Relaxed point defects in ZnSnSbAs (Cc)

Each is one defect in a periodic cell, named by the atoms that it adds and removes. Nearby atoms may have rearranged, and its site needn't be the most stable one. Unless it was free, the lattice is the bulk crystal's, which may come from another functional.

Zn in place of one As atom (As11Sb12Sn12Zn13, charge +3), relaxed in r2SCAN+rVV10:
48
Lattice="-4.2725 -8.5743 6.0635 4.2725 -8.5743 -6.0635 8.5898 -4.2871 6.062" pbc="T T T"
Sb 4.237 -9.505 -4.469
Sn 6.652 -9.585 -3.031
Sn 2.437 -5.254 -2.994
As 2.309 -11.576 -1.57
Sb 6.41 -11.928 -1.536
Sb 2.148 -7.602 -1.471
Zn 4.252 -11.595 -0.089
Sn 0.239 -11.933 0.02
Sn 8.726 -11.838 0.027
Sn 4.507 -7.597 0.036
Sn 0.206 -3.285 -0.025
Zn 1.405 -14.297 0.77
Sb 4.288 -13.805 1.401
As 8.721 -14.032 1.457
As 4.552 -9.768 1.488
Sb 0.035 -9.557 1.526
As 0.238 -5.438 1.498
Sb 4.281 -5.24 1.507
Sb 8.654 -9.51 1.604
Zn 6.425 -18.289 3.041
Zn 10.589 -13.944 2.987
Sn 2.412 -9.566 3.009
Zn 2.165 -5.494 3.013
Sn 6.63 -5.258 3.019
Sn -1.921 -5.15 2.957
Sn 6.648 -13.856 3.085
Zn 6.407 -9.754 3.068
Zn 2.44 -14.081 3.272
As 6.568 -20.237 4.517
As 6.638 -11.68 4.537
As -1.897 -11.631 4.545
Sb 6.444 -7.594 4.542
Sb -2.078 -7.509 4.519
As 2.398 -7.413 4.494
Sb 6.421 -16.204 4.614
As 2.389 -16.062 4.591
Sb 2.122 -11.874 4.558
Zn 8.53 -20.551 5.83
Sn 0.292 -7.646 6.046
Zn 4.307 -15.962 6.138
Sn 4.5 -11.869 6.075
Zn -0.02 -11.662 6.093
Zn 8.537 -11.645 6.059
Zn 4.281 -7.404 6.051
As 4.503 -14.004 7.582
As 0.243 -9.758 7.581
Sb 4.274 -9.518 7.583
Zn 6.445 -14.077 9.043

Zn in place of one As atom (As11Sb12Sn12Zn13, charge -1), relaxed in r2SCAN+rVV10:
48
Lattice="-4.2725 -8.5743 6.0635 4.2725 -8.5743 -6.0635 8.5898 -4.2871 6.062" pbc="T T T"
Sb 4.299 -9.428 -4.511
Sn 2.561 -5.212 -3.119
Sn 6.672 -9.579 -3.003
As 2.357 -11.597 -1.604
Sb 6.425 -11.94 -1.498
Sb 2.114 -7.51 -1.528
Sn 0.212 -12.115 -0.121
Sn 8.797 -11.829 0.02
Zn 4.242 -11.637 -0.034
Sn 4.468 -7.612 -0.004
Zn 0.002 -7.395 0.006
Sn 0.231 -3.234 0.006
Sb 0.002 -9.671 1.378
As 8.836 -14.023 1.463
Sb 4.283 -13.768 1.536
As 4.485 -9.751 1.521
As 0.244 -5.436 1.476
Sb 4.301 -5.236 1.5
Zn 0.531 -14.088 1.562
Sb 8.631 -9.561 1.641
Zn 6.433 -18.269 3
Zn 10.718 -13.931 3.033
Sn 6.686 -13.797 2.972
Zn -2.075 -9.776 2.978
Zn 6.421 -9.746 3.027
Sn 2.301 -9.627 2.989
Zn 2.164 -5.501 3.018
Sn -1.882 -5.169 2.977
Sn 6.661 -5.234 3.032
Zn 2.277 -14.301 3.134
Sb -2.013 -7.56 4.433
As 6.662 -20.191 4.53
Sb 6.416 -16.118 4.496
Sb 2.117 -12.004 4.492
As -1.945 -11.664 4.527
As 6.659 -11.67 4.532
Sb 6.456 -7.583 4.547
As 2.367 -7.453 4.5
As 2.459 -16.102 4.696
Zn 8.718 -20.342 5.861
Sn 4.492 -11.895 6.021
Zn -0.014 -11.657 6.026
Zn 4.301 -7.388 6.034
Sn 0.256 -7.544 6.081
Zn 4.39 -16.026 6.185
As 0.237 -9.741 7.537
As 4.533 -14.011 7.583
Sb 4.32 -9.539 7.551

Zn in place of one As atom (As11Sb12Sn12Zn13, charge -3), loosely relaxed in r2SCAN+rVV10:
48
Lattice="-4.2725 -8.5743 6.0635 4.2725 -8.5743 -6.0635 8.5898 -4.2871 6.062" pbc="T T T"
Sb 4.306 -9.531 -4.657
Sn 2.723 -5.227 -3.223
Zn 2.201 -9.648 -3.096
Sn 6.608 -9.538 -3.036
As 2.369 -11.555 -1.6
Sb 2.122 -7.495 -1.613
Sb 6.414 -11.901 -1.499
Sn 0.338 -12.098 0.045
Sn 8.815 -11.821 -0.01
Zn 4.231 -11.65 -0.009
Sn 4.434 -7.627 -0.04
Sn 0.276 -3.356 0.01
Zn 0.568 -14.275 1.405
Sb 0.022 -9.617 1.383
As 8.847 -14.005 1.453
As 4.477 -9.741 1.535
As 0.234 -5.526 1.492
Sb 4.268 -5.259 1.472
Sb 4.18 -13.772 1.593
Sb 8.679 -9.57 1.633
Sn 6.656 -13.833 2.941
Zn 6.452 -18.242 3.045
Zn -2.067 -9.768 2.975
Zn 6.449 -9.749 3
Sn 2.294 -9.582 3.024
Zn 2.154 -5.492 3.039
Sn 6.632 -5.254 2.993
Sn -1.857 -5.188 3.052
Zn 2.104 -14.146 3.191
As -1.927 -11.695 4.49
As 6.653 -11.688 4.502
Sb -2.115 -7.6 4.456
Sb 6.48 -7.602 4.537
Sb 6.523 -16.109 4.573
Sb 2.141 -11.92 4.593
As 2.353 -7.42 4.56
As 2.421 -16.051 4.665
Zn 8.582 -20.265 5.967
Zn 8.607 -11.72 6.015
Zn 4.332 -7.384 6.047
Zn 4.388 -16.046 6.132
Sn 4.529 -11.855 6.065
Zn -0.049 -11.62 6.062
Sn 0.175 -7.531 6.087
As 4.529 -14.028 7.559
As 0.237 -9.708 7.583
Sb 4.357 -9.511 7.608
As 2.39 -11.665 10.541

Zn in place of one As atom (As11Sb12Sn12Zn13, charge -2, atomic moments summing to 0.5 μB), loosely relaxed in r2SCAN+rVV10:
48
Lattice="-4.2725 -8.5743 6.0635 4.2725 -8.5743 -6.0635 8.5898 -4.2871 6.062" pbc="T T T"
Sb 4.306 -9.483 -4.582
Sn 2.644 -5.217 -3.173
Zn 2.169 -9.649 -3.055
Sn 6.644 -9.559 -3.016
As 2.364 -11.583 -1.601
Sb 2.117 -7.501 -1.568
Sb 6.422 -11.92 -1.496
Sn 0.271 -12.094 -0.036
Sn 8.806 -11.831 0.006
Zn 4.238 -11.646 -0.022
Sn 4.452 -7.622 -0.021
Zn 0.01 -7.407 -0.014
Sn 0.25 -3.291 0
Sb 0.013 -9.634 1.388
Zn 0.55 -14.196 1.458
As 8.846 -14.019 1.461
As 4.483 -9.748 1.527
As 0.238 -5.471 1.485
Sb 4.286 -5.249 1.485
Sb 4.243 -13.769 1.565
Sb 8.66 -9.568 1.635
Zn 6.437 -18.256 3.024
Sn 6.678 -13.813 2.961
Zn -2.071 -9.769 2.979
Zn 6.439 -9.749 3.01
Sn 2.301 -9.605 3.007
Zn 2.16 -5.493 3.029
Sn -1.873 -5.184 3.016
Sn 6.647 -5.249 3.01
Zn 2.192 -14.217 3.154
As 6.657 -20.222 4.499
Sb 6.47 -16.114 4.533
Sb 2.136 -11.965 4.54
As -1.933 -11.681 4.506
As 6.658 -11.677 4.52
Sb -2.075 -7.581 4.457
Sb 6.463 -7.596 4.541
As 2.355 -7.436 4.528
As 2.436 -16.072 4.676
Zn 8.638 -20.281 5.928
Sn 4.511 -11.875 6.047
Zn -0.025 -11.64 6.039
Zn 4.309 -7.386 6.038
Sn 0.214 -7.538 6.085
Zn 4.383 -16.04 6.152
As 4.531 -14.026 7.569
As 0.235 -9.727 7.558
Sb 4.334 -9.522 7.582

Zn in place of one Sb atom (As12Sb11Sn12Zn13, charge +1), loosely relaxed in r2SCAN+rVV10:
48
Lattice="-4.2725 -8.5743 6.0635 4.2725 -8.5743 -6.0635 8.5898 -4.2871 6.062" pbc="T T T"
Sb 4.299 -9.464 -4.523
Sn 6.658 -9.564 -3.001
Sn 2.185 -5.381 -3.043
Sb 6.406 -11.927 -1.513
As 2.366 -11.68 -1.451
Zn 2.261 -7.545 -1.506
Zn 0.007 -15.879 0.009
Sn 0.151 -11.898 -0.004
Sn 8.784 -11.822 -0.036
Sn 4.371 -7.758 0.006
Sn 0.23 -3.235 -0.035
Zn 4.314 -11.707 0.067
Sb 8.531 -9.447 1.414
As 8.772 -13.952 1.52
Sb 4.246 -13.871 1.536
Sb 0.101 -9.525 1.488
As 0.301 -5.396 1.483
Sb 4.312 -5.332 1.467
As 0.149 -14.001 1.576
As 4.555 -9.818 1.581
Zn 10.725 -14.28 2.896
Zn 6.425 -18.359 3.019
Sn 6.625 -13.845 3.032
Zn -2.101 -9.748 3
Zn 6.503 -9.73 3.022
Zn 2.226 -5.487 3.033
Sn -1.873 -5.259 3.014
Sn 6.672 -5.264 3.001
Zn 2.102 -14.069 3.06
Sn 2.422 -9.582 3.078
Sb 6.394 -16.193 4.523
As -1.897 -11.734 4.495
As 6.686 -11.665 4.495
Sb 6.457 -7.59 4.539
As 2.263 -15.987 4.551
Sb 2.164 -11.92 4.583
Sb -2.125 -7.612 4.555
As 2.39 -7.403 4.551
Zn 4.242 -15.853 6.003
Sn 4.54 -11.821 6.079
Zn -0.01 -11.732 6.068
Sn 0.245 -7.63 6.07
Zn 4.339 -7.351 6.067
Zn 8.43 -11.634 6.157
As 4.557 -13.995 7.549
As 0.223 -9.802 7.558
Sb 4.328 -9.484 7.602
As 2.399 -11.693 10.589

Zn in place of one Sb atom (As12Sb11Sn12Zn13, charge -1), loosely relaxed in r2SCAN+rVV10:
48
Lattice="-4.2725 -8.5743 6.0635 4.2725 -8.5743 -6.0635 8.5898 -4.2871 6.062" pbc="T T T"
Sb 4.283 -9.466 -4.509
Sn 6.674 -9.503 -3.008
Sn 2.386 -5.517 -2.949
Sb 6.436 -11.892 -1.544
As 2.408 -11.667 -1.5
Zn 2.063 -7.628 -1.395
Sn 4.381 -7.668 -0.191
Zn 0.019 -15.891 -0.003
Sn 0.241 -11.852 0.02
Sn 8.796 -11.814 -0.018
Zn 4.347 -11.611 0.043
Sn 0.213 -3.293 0.001
As 0.264 -5.519 1.413
Sb 4.309 -5.306 1.422
As 0.22 -13.988 1.502
As 8.772 -13.984 1.491
Sb 4.293 -13.803 1.507
As 4.576 -9.696 1.525
Sb 8.643 -9.496 1.539
Sb -0.014 -9.529 1.561
Zn 6.446 -18.334 3.022
Zn 10.681 -14.154 2.976
Zn 2.151 -14.064 3.023
Sn 6.637 -13.835 3.037
Zn 6.494 -9.777 3.026
Sn 2.404 -9.553 3.005
Zn 2.188 -5.458 2.964
Sn -1.86 -5.257 2.987
Sn 6.622 -5.281 2.997
Zn -2.149 -9.796 3.067
Sb 2.11 -11.889 4.537
As -1.947 -11.774 4.514
As 6.638 -11.694 4.545
Sb -2.129 -7.607 4.538
Sb 6.451 -7.607 4.547
As 2.38 -7.377 4.506
Sb 6.47 -16.186 4.552
As 2.415 -15.947 4.573
Zn 8.619 -11.808 5.947
Sn 4.483 -11.876 6.043
Sn 0.243 -7.574 6.047
Zn 4.306 -7.373 6.043
Zn 4.34 -15.94 6.082
Zn -0.043 -11.67 6.057
As 0.237 -9.743 7.548
As 4.524 -14.013 7.58
Sb 4.328 -9.521 7.575
As 2.399 -11.695 10.579

Zn in place of one Sb atom (As12Sb11Sn12Zn13, charge -3), relaxed in r2SCAN+rVV10:
48
Lattice="-4.2725 -8.5743 6.0635 4.2725 -8.5743 -6.0635 8.5898 -4.2871 6.062" pbc="T T T"
Sb 4.158 -9.501 -4.444
Sn 6.595 -9.492 -3.011
Sn 2.362 -5.466 -2.796
As 2.36 -11.686 -1.554
Zn 2.138 -7.71 -1.586
Sb 6.434 -11.897 -1.545
Sn 4.293 -7.645 -0.185
Zn 0.189 -7.442 -0.227
Sn 0.273 -11.88 0.047
Sn 8.789 -11.85 0.01
Zn 4.293 -11.635 0
Sn 0.324 -3.269 0.046
Zn 0.011 -15.935 0.078
As 0.261 -5.561 1.38
As 8.788 -14.056 1.457
Sb 4.28 -13.814 1.513
As 4.551 -9.713 1.504
Sb 0.013 -9.456 1.457
Sb 4.332 -5.308 1.457
As 0.148 -14.003 1.559
Sb 8.667 -9.517 1.558
Zn 2.165 -5.471 2.95
Zn 6.441 -18.332 3.027
Zn 2.117 -14.093 3.025
Sn 6.662 -13.849 3.001
Zn -2.091 -9.728 3.006
Zn 6.48 -9.75 3.011
Sn 2.374 -9.564 2.974
Sn -1.842 -5.27 3.012
Sn 6.653 -5.262 3.024
Zn 10.585 -13.953 3.17
Sb 2.124 -11.895 4.539
As -1.9 -11.673 4.457
As 6.693 -11.696 4.51
As 2.376 -7.401 4.493
As 6.683 -20.255 4.552
Sb 6.492 -16.181 4.563
As 2.379 -15.96 4.608
Sb -2.169 -7.607 4.561
Sb 6.516 -7.603 4.573
Sn 4.523 -11.881 6.009
Sn 0.225 -7.591 6.042
Zn 4.308 -7.408 6.019
Zn 4.339 -15.97 6.075
Zn -0.04 -11.677 6.068
As 4.539 -14.013 7.56
As 0.206 -9.742 7.578
Sb 4.335 -9.55 7.574

Zn in place of one Sb atom (As12Sb11Sn12Zn13, charge -2, atomic moments summing to 0.5 μB), relaxed in r2SCAN+rVV10:
48
Lattice="-4.2725 -8.5743 6.0635 4.2725 -8.5743 -6.0635 8.5898 -4.2871 6.062" pbc="T T T"
Sb 4.213 -9.49 -4.465
Sn 6.634 -9.498 -3.013
Sn 2.379 -5.481 -2.865
Sb 6.439 -11.889 -1.544
As 2.394 -11.674 -1.542
Zn 2.096 -7.691 -1.517
Sn 4.329 -7.647 -0.185
Zn 0.007 -15.92 0.047
Sn 0.263 -11.882 0.014
Sn 8.791 -11.839 -0.002
Zn 4.324 -11.626 0.018
Sn 0.251 -3.273 0.023
As 0.266 -5.53 1.401
Sb 4.326 -5.303 1.442
As 0.19 -13.996 1.535
As 8.787 -14.029 1.471
Sb 4.286 -13.809 1.507
As 4.566 -9.704 1.508
Sb 0.002 -9.512 1.503
Sb 8.663 -9.511 1.547
Zn 6.449 -18.331 3.027
Zn 2.141 -14.079 3.028
Sn 6.653 -13.843 3.01
Zn -2.121 -9.762 3.036
Zn 6.493 -9.767 3.009
Sn 2.395 -9.564 2.988
Zn 2.184 -5.459 2.962
Sn -1.853 -5.266 2.997
Sn 6.641 -5.269 3.011
Zn 10.608 -13.988 3.123
As 6.675 -20.261 4.534
Sb 2.117 -11.894 4.541
As -1.929 -11.715 4.5
As 6.671 -11.697 4.522
Sb -2.153 -7.607 4.55
As 2.377 -7.391 4.496
Sb 6.478 -16.18 4.555
As 2.392 -15.957 4.592
Sb 6.473 -7.608 4.554
Zn 8.698 -11.771 5.899
Sn 4.508 -11.882 6.022
Sn 0.234 -7.585 6.043
Zn 4.301 -7.392 6.031
Zn 4.334 -15.96 6.078
Zn -0.039 -11.671 6.069
As 4.531 -14.016 7.567
As 0.225 -9.74 7.566
Sb 4.333 -9.54 7.569

Zn in place of one Sn atom (As12Sb12Sn11Zn13, charge -2), relaxed in r2SCAN+rVV10:
48
Lattice="-4.2725 -8.5743 6.0635 4.2725 -8.5743 -6.0635 8.5898 -4.2871 6.062" pbc="T T T"
Sb 4.254 -9.542 -4.551
Zn 2.117 -9.705 -2.976
Sn 6.616 -9.544 -3.024
Zn 2.389 -5.222 -3.01
Sb 2.147 -7.461 -1.652
Sb 6.432 -11.905 -1.507
As 2.335 -11.68 -1.522
Sn 4.418 -7.608 -0.053
Zn 0.075 -7.417 -0.057
Zn 4.279 -11.665 0.004
Sn 0.286 -3.293 -0.043
Zn 0.008 -15.9 0.053
Sn 0.22 -11.95 0.062
Sn 8.776 -11.81 0.051
As 8.797 -14.026 1.494
Sb 4.286 -13.82 1.541
As 4.506 -9.738 1.51
Sb -0.018 -9.541 1.502
As 0.221 -5.468 1.469
Sb 4.296 -5.252 1.489
As 0.084 -14.036 1.608
Sb 8.731 -9.526 1.643
Zn 2.086 -14.07 2.995
Sn 6.665 -13.853 3.04
Zn 6.491 -9.758 2.965
Sn 2.349 -9.572 3.019
Zn 2.149 -5.474 3.007
Sn -1.902 -5.258 3.027
Sn 6.641 -5.265 3.036
Zn 6.443 -18.324 3.063
Zn -2.132 -9.805 3.076
As -1.902 -11.788 4.456
As 6.663 -11.678 4.525
Sb -2.154 -7.611 4.547
Sb 6.461 -7.625 4.549
As 2.362 -7.406 4.527
As 6.649 -20.266 4.558
Sb 6.432 -16.179 4.597
As 2.351 -15.969 4.554
Sb 2.137 -11.912 4.558
Zn -0.053 -11.639 6.04
Zn 4.307 -7.377 6.048
Zn 4.252 -16.029 6.123
Sn 4.517 -11.892 6.054
Sn 0.216 -7.586 6.068
As 4.518 -14.042 7.578
As 0.233 -9.744 7.587
Sb 4.307 -9.535 7.58

Sn in place of one Zn atom (As32Sb32Sn33Zn31, charge +2), relaxed in r2SCAN+rVV10:
128
Lattice="8.5449 8.5743 -12.127 -8.5449 8.5743 12.127 17.1496 0 -0.002" pbc="T T T"
Sb 17.101 7.617 -10.616
Sb 8.542 7.475 -10.474
Zn 14.993 7.376 -9.077
Sn 10.996 7.589 -9.056
Sn 19.452 7.584 -9.085
Zn 23.456 7.394 -9.031
As 6.637 5.444 -7.585
As 15.208 5.446 -7.592
Sb 14.966 9.527 -7.572
As 10.933 9.739 -7.556
As 19.488 9.737 -7.577
Sb 6.391 9.53 -7.533
Sn 4.479 5.288 -6.083
Sn 13.071 5.28 -6.07
Zn 8.554 5.49 -6.05
Zn 17.124 5.49 -6.066
Sn 8.777 9.558 -6.052
Sn 17.339 9.559 -6.071
Zn 12.86 9.773 -6.031
Zn 21.394 9.766 -6.035
Sb 8.556 3.325 -4.558
Sb 17.118 3.316 -4.575
As 17.355 7.404 -4.558
As 8.785 7.405 -4.548
Sb 4.254 7.612 -4.534
Sb 12.828 7.613 -4.537
As 4.5 11.691 -4.546
As 13.079 11.699 -4.543
Sb 8.55 11.901 -4.536
Sb 17.118 11.898 -4.543
Zn 15.004 3.163 -3.058
Sn 2.348 3.372 -3.1
Sn 15.209 7.599 -3.051
Zn 6.426 3.109 -3.041
Sn 10.925 3.311 -3.044
Zn 10.702 7.379 -3.016
Zn 19.268 7.395 -3.027
Sn 6.634 7.591 -3.042
Zn 6.423 11.659 -3.021
Zn 15 11.656 -3.017
Sn 2.344 11.85 -3.049
Sn 10.927 11.866 -3.037
As 6.665 1.171 -1.557
As 15.079 1.153 -1.605
Sb 6.421 5.246 -1.524
Sb 14.962 5.264 -1.511
As 2.382 5.469 -1.524
As 10.928 5.454 -1.522
Sb 2.115 9.528 -1.499
Sb 10.691 9.528 -1.509
As 6.651 9.738 -1.523
As 15.226 9.737 -1.517
Sb 6.419 13.811 -1.514
Sb 14.961 13.806 -1.497
As 2.379 14.007 -1.526
As 10.929 14.02 -1.523
Sn 0.206 5.345 -0.063
Sn 0.218 13.792 -0.058
Sn 4.587 0.992 0.04
Sn 12.997 0.981 0.047
Sn 0.041 1.161 -0.014
Zn 8.567 1.196 0.004
Sn 8.784 5.277 -0.008
Zn 4.307 5.492 0
Zn 12.836 5.501 0.013
Sn 4.502 9.56 -0.02
Sn 13.071 9.557 -0.019
Zn -0.01 9.773 0.019
Zn 8.564 9.768 0.012
Sn 8.788 13.843 -0.004
Zn 4.298 14.028 0.006
Zn 12.829 14.04 0.02
As 8.796 3.118 1.5
Sb 4.295 3.345 1.518
Sb 12.821 3.347 1.525
As 4.517 7.409 1.501
As 13.086 7.413 1.51
Sb -0.018 7.625 1.541
Sb 8.554 7.616 1.52
As 0.23 11.693 1.525
As 8.8 11.691 1.508
Sb 4.278 11.892 1.52
Sb 12.845 11.891 1.52
As 4.539 15.959 1.498
As 13.052 15.964 1.519
As 0.241 3.246 1.592
Sn 6.667 3.291 3.033
Zn 6.429 7.372 3.037
Zn 14.996 7.371 3.045
Sn 2.376 7.589 3.013
Sn 10.934 7.583 3.011
Zn 2.161 11.665 3.044
Zn 10.717 11.665 3.034
Sn -1.933 11.867 3.019
Sn 6.654 11.869 3.017
Zn 2.224 3.083 3.082
Zn 10.694 3.082 3.054
Sn -1.989 3.285 3.063
Sb 10.714 5.245 4.54
Sb 2.133 5.254 4.549
As -1.911 5.448 4.547
As 6.663 5.449 4.534
Sb 6.416 9.528 4.541
As 2.379 9.737 4.538
As 10.951 9.737 4.525
Sb -2.149 9.527 4.552
Sb 2.141 13.812 4.563
Sb 10.708 13.811 4.551
Sn 4.519 5.259 6.046
Sn 0.231 9.555 6.045
Sn 8.8 9.554 6.019
Sn -4.071 5.257 6.05
Zn 0.012 5.469 6.076
Zn 8.586 5.457 6.054
Zn 4.299 9.771 6.068
Zn 12.862 9.77 6.057
As 8.815 7.398 7.535
As 0.248 7.401 7.562
Sb -4.26 7.612 7.563
Sb 4.274 7.609 7.566
As -4.036 11.699 7.551
As 4.522 11.694 7.566
Zn 10.739 7.28 9.028
Sn 6.665 7.514 9.033
Zn 2.159 7.361 9.102
Sn -1.896 7.569 9.08
Sb -6.233 9.513 10.472
Sb 2.141 9.531 10.589

Sb in place of one Sn atom (As32Sb33Sn31Zn32, charge +1), relaxed in r2SCAN+rVV10:
128
Lattice="8.5449 8.5743 -12.127 -8.5449 8.5743 12.127 17.1496 0 -0.002" pbc="T T T"
Sb 8.537 7.608 -10.602
Sb 17.101 7.616 -10.608
Zn 14.977 7.375 -9.082
Zn 23.554 7.364 -9.104
Sn 10.915 7.581 -9.105
Sn 19.476 7.581 -9.109
As 6.637 5.453 -7.582
As 15.211 5.451 -7.586
Sb 14.964 9.53 -7.574
As 10.928 9.736 -7.586
As 19.48 9.732 -7.587
Sb 6.38 9.514 -7.544
Sn 4.485 5.274 -6.079
Sn 13.063 5.279 -6.076
Zn 8.56 5.481 -6.054
Zn 17.13 5.483 -6.056
Sn 8.795 9.571 -6.06
Sn 17.335 9.562 -6.069
Zn 12.843 9.775 -6.043
Zn 21.375 9.796 -6.04
Sb 17.126 3.327 -4.552
As 8.785 7.408 -4.555
As 17.358 7.408 -4.557
Sb 4.275 7.619 -4.555
Sb 8.55 3.328 -4.545
Sb 12.833 7.615 -4.543
As 4.494 11.703 -4.537
As 13.075 11.699 -4.55
Sb 8.547 11.904 -4.53
Sb 17.121 11.904 -4.545
Zn 6.426 3.095 -3.024
Zn 14.997 3.096 -3.041
Sn 2.353 3.303 -3.048
Sn 10.929 3.3 -3.047
Zn 10.709 7.376 -3.016
Zn 19.28 7.389 -3.03
Sn 6.641 7.593 -3.037
Sn 15.21 7.594 -3.047
Zn 6.419 11.668 -3.01
Zn 14.998 11.668 -3.022
Sn 2.337 11.875 -3.031
Sn 10.93 11.874 -3.037
As 6.651 1.168 -1.525
As 15.223 1.169 -1.54
Sb 6.416 5.247 -1.515
Sb 14.989 5.246 -1.528
As 10.942 5.445 -1.516
As 2.377 5.457 -1.529
Sb 2.121 9.534 -1.508
Sb 10.694 9.533 -1.511
As 6.651 9.742 -1.517
As 15.226 9.742 -1.524
Sb 6.41 13.822 -1.507
Sb 14.987 13.821 -1.514
As 2.361 14.03 -1.516
As 10.937 14.027 -1.52
Sn 4.506 0.985 -0.008
Sn 13.082 0.958 -0.03
Zn 8.565 1.194 0.013
Zn 17.126 1.165 -0.001
Sn 0.214 5.301 -0.034
Sn 8.789 5.283 -0.011
Zn 4.292 5.486 0.009
Zn 12.879 5.506 0
Sn 4.498 9.566 -0.012
Sn 13.074 9.569 -0.022
Zn -0.008 9.777 0.013
Zn 8.57 9.778 0.015
Sn 0.209 13.846 -0.012
Sn 8.79 13.849 -0.01
Zn 12.861 14.048 0.005
Zn 4.282 14.054 0.014
As 0.252 3.115 1.491
As 8.801 3.126 1.502
Sb 4.284 3.33 1.514
Sb 12.825 3.318 1.5
As 4.517 7.411 1.505
As 13.082 7.419 1.504
Sb -0.005 7.619 1.523
Sb 8.558 7.621 1.521
As 0.23 11.698 1.511
As 8.804 11.7 1.512
Sb 4.277 11.903 1.522
Sb 12.852 11.9 1.518
As 4.516 15.981 1.509
As 13.083 15.974 1.509
Sb -1.923 3.292 3.017
Sn 6.656 3.3 3.035
Zn 6.43 7.379 3.043
Zn 15.007 7.396 3.017
Sn 2.374 7.59 3.02
Sn 10.937 7.594 3.018
Zn 2.152 11.67 3.04
Zn 10.726 11.667 3.039
Sn -1.921 11.87 3.017
Sn 6.654 11.873 3.022
Zn 2.168 3.095 3.06
Zn 10.702 3.091 3.065
Sb 2.149 5.252 4.549
Sb 10.703 5.254 4.548
As -1.921 5.466 4.548
As 6.662 5.457 4.544
As 2.379 9.743 4.537
As 10.953 9.743 4.539
Sb -2.151 9.53 4.557
Sb 6.421 9.532 4.55
Sb 2.141 13.819 4.554
Sb 10.711 13.818 4.55
Sn 0.23 9.565 6.046
Sn 8.801 9.56 6.044
Sn -4.092 5.273 6.07
Sn 4.518 5.276 6.06
Zn 0.032 5.466 6.076
Zn 8.578 5.484 6.079
Zn -4.281 9.777 6.075
Zn 4.294 9.77 6.073
As 0.234 7.408 7.563
As 8.816 7.412 7.569
Sb -4.285 7.625 7.59
Sb 4.286 7.617 7.584
As -4.04 11.699 7.573
As 4.528 11.698 7.565
Zn 2.156 7.372 9.102
Zn 10.725 7.379 9.111
Sn -1.906 7.586 9.088
Sn 6.666 7.58 9.076
Sb -6.418 9.545 10.622
Sb 2.147 9.537 10.613
